Relaxed surfaces of RaPrCuS3 (Pnma)

Miller indices refer to the conventional cell with roughly a = 8.4 Å, b = 4.0 Å, c = 16.9 Å. A slab's termination, or an adsorbate's site, needn't be the most stable one. Unless it was free, the lattice is the bulk crystal's, which may come from another functional.

A (013) slab (16 Cu, 16 Pr, 16 Ra and 48 S atoms), relaxed in r2SCAN+rVV10:
96
Lattice="8.4757 0 0 0 20.8112 0 0 0 29.4828" pbc="T T F"
S 2.716 0.493 8.246
S 1.522 10.898 8.246
S 5.165 9.649 8.603
S 7.549 20.054 8.603
Ra 2.403 7.753 8.961
Ra 1.835 18.159 8.961
Cu 2.911 2.46 9.439
Cu 1.327 12.865 9.439
S 0.944 3.614 9.571
S 3.294 14.019 9.571
Pr 4.998 0.005 9.703
Pr 7.716 10.411 9.703
S 7.814 7.592 10.018
S 4.899 17.998 10.018
Pr 0.642 0.883 10.242
Ra 6.523 4.858 10.165
Pr 3.596 11.289 10.242
Ra 6.191 15.264 10.165
Cu 5.545 8.302 10.456
Cu 7.169 18.707 10.456
S 4.425 2.468 11.072
S 8.288 12.874 11.072
S 1.67 9.45 11.448
S 2.568 19.855 11.448
S 4.272 6.788 11.56
S 8.441 17.193 11.56
S 5.871 10.095 11.982
S 6.843 20.501 11.982
Ra 2.17 4.585 12.392
Ra 2.068 14.99 12.392
Cu 3.198 0.972 12.581
Cu 1.04 11.378 12.581
Pr 7.898 8.231 12.879
Pr 4.816 18.637 12.879
S 0.986 1.625 13.031
S 3.252 12.03 13.031
S 7.538 5.315 13.115
S 5.175 15.72 13.115
Pr 3.622 9.106 13.494
Pr 0.616 19.511 13.494
Ra 6.332 2.38 13.609
Cu 5.342 6.011 13.567
Ra 6.381 12.785 13.609
Cu 7.372 16.417 13.567
S 1.641 7.165 14.511
S 2.597 17.57 14.511
S 4.228 0.154 14.55
S 0.01 10.56 14.55
S 4.248 4.436 14.933
S 8.466 14.842 14.933
S 5.879 7.832 14.972
S 6.834 18.237 14.972
Ra 2.143 2.211 15.874
Cu 1.104 8.985 15.916
Ra 2.095 12.617 15.874
Cu 3.134 19.391 15.916
Pr 7.859 5.891 15.989
Pr 4.854 16.296 15.989
S 3.3 9.682 16.368
S 0.938 20.087 16.368
S 7.489 2.966 16.452
S 5.224 13.372 16.452
Pr 3.66 6.765 16.604
Pr 0.578 17.171 16.604
Cu 5.278 3.619 16.902
Cu 7.436 14.024 16.902
Ra 6.306 0.006 17.091
Ra 6.408 10.412 17.091
S 1.633 4.901 17.501
S 2.605 15.307 17.501
S 0.034 8.209 17.922
S 4.203 18.614 17.922
S 5.908 5.547 18.035
S 6.805 15.952 18.035
S 4.051 2.122 18.411
S 0.187 12.528 18.411
Cu 1.307 6.695 19.026
Cu 2.931 17.1 19.026
Pr 7.834 3.708 19.24
Pr 4.879 14.113 19.24
Ra 2.285 10.138 19.318
Ra 1.953 20.544 19.318
S 3.576 7.404 19.465
S 0.662 17.81 19.465
Pr 3.478 4.586 19.78
Pr 0.76 14.991 19.78
S 7.532 0.977 19.912
S 5.182 11.383 19.912
Cu 5.565 2.131 20.044
Cu 7.149 12.537 20.044
Ra 6.641 7.243 20.522
Ra 6.073 17.649 20.522
S 0.927 5.348 20.88
S 3.311 15.753 20.88
S 5.76 4.098 21.237
S 6.954 14.504 21.237

A (111) slab (12 Cu, 12 Pr, 12 Ra and 36 S atoms), relaxed in r2SCAN+rVV10:
72
Lattice="9.3681 0 0 1.6998 17.4019 0 0 0 27.2909" pbc="T T F"
S 7.964 11.19 8.382
Pr 1.189 4.846 8.482
S 0.333 2.253 8.622
S 3.068 6.874 8.731
Cu 7.804 3.356 8.96
S 8 5.599 9.169
S 5.847 2.504 9.51
Cu 9.826 11.809 9.57
S 9.907 14.039 9.688
Ra 9.618 17.182 9.748
Ra 8.937 8.68 9.825
Ra 4.276 9.823 9.986
Ra 3.172 0.92 10.085
Pr 5.216 5.179 10.075
Pr 7.315 13.065 10.328
S 6.695 15.817 10.456
S 2.529 4.05 10.793
Cu 2.297 6.441 10.963
S 4.54 12.766 11.229
S 2.928 16.159 11.2
S 1.412 10.711 11.28
S 6.861 10.255 11.746
Cu 4.906 15.038 11.732
Pr 9.065 3.958 11.777
Cu 6.042 2.479 11.888
S 4.259 7.129 11.996
Pr 1.962 13.651 12.017
S 9.807 6.696 12.335
S 8.043 1.47 12.589
S 6.455 4.652 12.639
Cu 8.868 10.907 12.747
S 8.394 13.176 13.031
S 4.218 1.715 13.095
Ra 7.85 16.412 13.382
Ra 7.04 7.705 13.55
Pr 3.631 4.554 13.56
Ra 2.328 8.948 13.741
Pr 5.738 12.099 13.731
Ra 1.518 0.24 13.909
S 5.15 14.938 14.195
S 0.974 3.477 14.26
Cu 9.868 5.746 14.544
S 2.913 12.001 14.651
S 10.694 15.183 14.702
S 8.929 9.957 14.956
Pr 7.406 3.002 15.274
S 5.109 9.524 15.295
Cu 3.326 14.174 15.403
S 2.507 6.398 15.545
Pr 9.671 12.695 15.514
Cu 4.462 1.615 15.559
S 7.956 5.942 16.011
S 6.44 0.494 16.091
S 4.828 3.887 16.062
Cu 7.071 10.212 16.328
S 6.839 12.603 16.497
S 2.673 0.836 16.835
Pr 2.053 3.588 16.963
Pr 4.152 11.474 17.216
Ra 6.196 15.733 17.206
Ra 5.092 6.829 17.305
Ra 9.799 7.973 17.466
Ra 10.818 16.873 17.543
S 8.829 2.614 17.603
Cu 8.91 4.844 17.721
S 3.521 14.149 17.781
S 1.368 11.054 18.122
Cu 1.564 13.297 18.331
S 6.3 9.779 18.56
S 9.035 14.4 18.669
Pr 8.179 11.807 18.809
S 1.404 5.463 18.909

A (101) slab (8 Cu, 8 Pr, 8 Ra and 24 S atoms), relaxed in r2SCAN+rVV10:
48
Lattice="3.9904 0 0 0 19.0166 0 0 0 30.9364" pbc="T T F"
Cu 2.993 4.851 8.358
S 2.993 2.625 8.613
S 0.998 5.887 8.643
S 2.993 15.3 8.782
Ra 2.993 18.54 9.573
S 0.998 10.73 9.73
Pr 2.993 12.767 9.794
Ra 2.993 7.988 9.857
Cu 0.998 15.414 10.013
Pr 0.998 3.497 10.466
S 0.998 13.698 11.641
S 0.998 17.182 11.56
S 2.993 1.714 11.857
S 2.993 5.351 11.875
Pr 2.993 15.443 12.938
S 2.993 8.506 13.104
Cu 2.993 3.525 13.332
Ra 0.998 10.97 13.336
Pr 0.998 6.385 13.767
Ra 0.998 0.439 13.934
S 0.998 3.609 14.536
S 2.993 13.123 14.687
S 0.998 16.316 14.919
Cu 2.993 8.745 15.448
Cu 0.998 14.049 15.489
S 2.993 6.479 16.018
S 0.998 9.671 16.249
S 2.993 0.168 16.401
Ra 2.993 3.339 17.002
Pr 2.993 16.409 17.169
Cu 0.998 0.252 17.605
Ra 2.993 11.825 17.6
S 0.998 14.288 17.832
Pr 0.998 7.351 17.998
S 0.998 2.064 19.079
S 0.998 17.443 19.062
S 2.993 9.096 19.295
S 2.993 5.612 19.376
Pr 2.993 0.28 20.47
Cu 2.993 7.38 20.923
Pr 0.998 10.027 21.142
Ra 0.998 14.806 21.08
S 2.993 12.064 21.206
Ra 0.998 4.254 21.364
S 0.998 7.494 22.154
S 0.998 1.152 22.324
S 2.993 16.907 22.294
Cu 0.998 17.943 22.578

A (011) slab (12 Cu, 12 Pr, 12 Ra and 36 S atoms), relaxed in r2SCAN+rVV10:
72
Lattice="8.4757 0 0 0 17.4848 0 0 0 27.8087" pbc="T T F"
Pr 7.879 4.792 8.421
S 0.204 7.419 8.44
Pr 4.834 13.534 8.421
S 4.034 16.162 8.44
S 7.32 2.021 8.552
S 5.394 10.763 8.552
Ra 2.044 1.082 9.019
Ra 2.194 9.825 9.019
Cu 5.774 2.919 9.884
Cu 6.939 11.661 9.884
S 1.469 4.188 10.073
S 2.768 12.93 10.073
S 5.934 5.15 10.225
S 6.78 13.892 10.225
Cu 1.209 6.543 10.352
Cu 3.028 15.285 10.352
Ra 6.423 8.37 10.516
Ra 6.29 17.112 10.516
S 3.308 7.466 10.695
S 0.929 16.208 10.695
S 4.242 2.086 11.309
S 8.471 10.829 11.309
Pr 3.555 4.938 11.97
Pr 0.683 13.681 11.97
Pr 7.867 3.945 12.092
Pr 4.847 12.688 12.092
S 0.052 6.672 12.5
S 4.186 15.414 12.5
Ra 2.14 0.35 13.122
Ra 2.098 9.092 13.122
S 7.516 1.326 13.238
S 5.198 10.068 13.238
Cu 5.334 2.102 13.433
Cu 7.379 10.844 13.433
S 1.607 3.5 13.808
S 2.631 12.242 13.808
S 5.845 4.332 14.001
S 6.869 13.074 14.001
Cu 1.096 5.73 14.376
Cu 3.142 14.472 14.376
S 3.278 6.506 14.57
S 0.96 15.248 14.57
Ra 6.378 7.482 14.687
Ra 6.336 16.224 14.687
S 4.29 1.16 15.309
S 8.423 9.902 15.309
Pr 3.629 3.886 15.717
Pr 0.609 12.629 15.717
Pr 7.792 2.893 15.839
Pr 4.921 11.636 15.839
S 0.004 5.745 16.5
S 4.234 14.488 16.5
S 7.546 0.366 17.114
S 5.167 9.108 17.114
Ra 2.052 8.204 17.293
Ra 2.185 16.946 17.293
Cu 5.447 1.289 17.457
Cu 7.266 10.031 17.457
S 1.696 2.682 17.584
S 2.542 11.424 17.584
S 5.707 3.644 17.736
S 7.006 12.386 17.736
Cu 1.537 4.913 17.924
Cu 2.701 13.655 17.924
Ra 6.282 6.749 18.79
Ra 6.432 15.492 18.79
S 3.082 5.811 19.257
S 1.156 14.553 19.257
S 4.442 0.412 19.369
Pr 3.641 3.04 19.388
S 8.272 9.155 19.369
Pr 0.597 11.782 19.388
